Relaxed point defects in BiTaLi6O8 (P2)

Each is one defect in a periodic cell, named by the atoms that it adds and removes. Nearby atoms may have rearranged, and its site needn't be the most stable one. Unless it was free, the lattice is the bulk crystal's, which may come from another functional.

One O vacancy (Bi6Li36O47Ta6), relaxed in HSE06:
95
Lattice="1.7966 0 9.8849 8.6029 -6.1849 5.0957 8.6029 6.1849 5.0957" pbc="T T T"
Li 4.249 2.317 2.524
Ta 4.335 -1 2.568
Li 1.764 0.643 2.714
O 5.171 -2.232 3.691
O 2.76 -0.675 3.75
O 5.094 0.613 3.732
Li 8.256 -2.189 4.901
Li 6.006 -3.524 5.011
Bi 3.507 0.938 5.022
Li 6.073 2.799 5.036
Li 5.977 -0.754 5.099
Bi 8.592 0.956 5.121
Li 8.659 3.89 5.18
O 4.406 2.361 6.147
O 4.204 -0.687 6.228
O 9.489 2.325 6.312
O 6.951 -2.295 6.421
O 9.343 -0.685 6.354
O 6.991 0.561 6.362
O 6.936 3.991 6.427
O 9.422 5.41 6.504
Li 5.156 -2.592 7.508
Ta 2.652 -0.885 7.54
Li 5.218 0.969 7.501
Li 7.44 -3.899 7.594
Ta 7.813 -1.03 7.552
Li 10.325 1.03 7.627
Li 7.804 2.433 7.591
Li 10.286 3.752 7.605
Ta 12.959 -0.988 7.68
Li 12.858 2.349 7.653
Li 10.511 -2.33 7.961
O 3.532 0.658 8.522
O 8.683 -2.288 8.64
O 6.256 -0.715 8.749
O 8.576 0.569 8.738
O 8.607 4.002 8.747
O 8.561 -5.496 8.752
O 13.828 -2.219 8.783
O 6.116 2.331 8.787
O 11.19 -3.912 8.893
O 11.377 -0.731 8.886
O 13.685 0.625 8.883
O 11.165 2.321 8.948
Li 9.484 -3.613 10.006
Li 6.906 -2.366 10.011
Li 4.382 -0.771 9.969
Bi 6.96 0.92 9.984
Li 7.063 3.873 9.967
Li 9.493 -0.795 10.146
Bi 12.056 0.938 10.124
Li 9.514 2.792 10.053
Li 12.145 -2.328 10.152
Li 14.787 -0.629 10.165
Li 12.047 3.877 10.164
Li 9.479 5.402 10.17
O 7.811 -3.868 11.173
O 5.327 0.629 11.234
O 7.843 2.305 11.168
O 5.254 -2.221 11.325
O 7.684 -0.682 11.252
O 12.947 2.323 11.299
O 10.473 -5.504 11.354
O 10.399 -2.214 11.425
O 12.815 -0.662 11.401
O 10.459 0.606 11.381
O 10.361 4.044 11.489
O 15.607 0.632 11.558
Li 8.669 -2.629 12.449
Li 11.204 -3.832 12.509
Li 13.848 -2.567 12.512
Li 8.672 0.931 12.51
Li 8.684 3.528 12.473
Ta 11.257 -0.99 12.567
Ta 16.407 -0.928 12.618
Li 13.783 0.89 12.622
Li 11.222 2.439 12.564
O 12.086 -2.24 13.713
O 9.661 -0.644 13.726
O 12.099 4 13.708
O 9.477 -3.785 13.783
O 12.009 0.614 13.769
O 9.518 2.343 13.822
O 14.818 -0.676 13.923
O 9.772 5.707 13.871
O 14.6 2.321 13.952
Li 13.232 -3.26 14.889
Bi 10.568 -5.007 15.075
Li 12.933 -0.714 15.132
Bi 15.522 0.92 15.112
Li 12.962 2.741 15.068
O 16.299 -0.662 16.383
O 13.933 0.627 16.415
O 13.821 -2.22 16.466
Li 17.3 1.007 17.678
